Relaxed structures: Im-3m Fe(110) on Fm-3m Co2FeGa(110)

4 cells of Fe(110) on 1 of Co2FeGa(110), with [1-10] along [1-10]; the film is strained by −1.0% and −1.0% in the plane and +1.1% along its normal. The learned potential PET-MAD placed the film on the substrate, for up to three pairs of terminations. DFT then relaxed up to 6 Å on each side of the interface, with the rest of the substrate held and the rest of the film rigid, and the same atoms of each slab alone.

The interface (Co12Fe30Ga6), relaxed in r2SCAN+rVV10:
48
Lattice="3.9973 0 0 0 5.653 0 0 0 35.84" pbc="T T F"
Ga 1.999 0 6.824
Co 0 1.413 6.824
Fe 1.999 2.827 6.824
Co 0 4.24 6.824
Fe 0 0 8.822
Co 1.999 1.413 8.822
Ga 0 2.827 8.822
Co 1.999 4.24 8.822
Ga 1.999 0 10.821
Co 0 1.413 10.821
Fe 1.999 2.827 10.821
Co 0 4.24 10.821
Fe 0 0 12.821
Co 1.999 1.417 12.825
Ga 0 2.827 12.816
Co 1.999 4.236 12.825
Ga 1.999 0 14.815
Co 0 1.415 14.819
Fe 1.999 2.827 14.826
Co 0 4.238 14.819
Fe 0.001 0 16.799
Ga 0.001 2.827 16.805
Co 1.999 1.383 16.863
Co 1.999 4.27 16.863
Fe 2 0 18.844
Fe 2 2.827 18.797
Fe 0.002 1.398 18.892
Fe 0.002 4.255 18.892
Fe 0.002 0 20.912
Fe 2.001 1.419 20.88
Fe 0.002 2.827 20.886
Fe 2.001 4.234 20.88
Fe 2.001 0 22.924
Fe 0.002 1.415 22.917
Fe 2.001 2.827 22.922
Fe 0.002 4.238 22.917
Fe 0.002 0 24.957
Fe 2.001 1.413 24.957
Fe 0.002 2.827 24.957
Fe 2.001 4.24 24.957
Fe 2.001 0 26.997
Fe 0.002 1.413 26.997
Fe 2.001 2.827 26.997
Fe 0.002 4.24 26.997
Fe 0.002 0 29.038
Fe 2.001 1.413 29.038
Fe 0.002 2.827 29.038
Fe 2.001 4.24 29.038

The strained slab of Im-3m Fe(110) alone (Fe24), relaxed in r2SCAN+rVV10:
24
Lattice="3.9973 0 0 0 5.653 0 0 0 24" pbc="T T F"
Fe 2.003 0 6.909
Fe 0.004 1.414 6.909
Fe 2.003 2.827 6.909
Fe 0.004 4.24 6.909
Fe 0.004 0 8.931
Fe 2.003 1.413 8.931
Fe 0.004 2.827 8.931
Fe 2.003 4.24 8.931
Fe 2.003 0 10.973
Fe 0.004 1.414 10.973
Fe 2.003 2.827 10.973
Fe 0.004 4.24 10.973
Fe 0.004 0 13.021
Fe 2.003 1.414 13.021
Fe 0.004 2.827 13.021
Fe 2.003 4.24 13.021
Fe 2.003 0 15.061
Fe 0.004 1.414 15.061
Fe 2.003 2.827 15.061
Fe 0.004 4.24 15.061
Fe 0.004 0 17.102
Fe 2.003 1.414 17.102
Fe 0.004 2.827 17.102
Fe 2.003 4.24 17.102
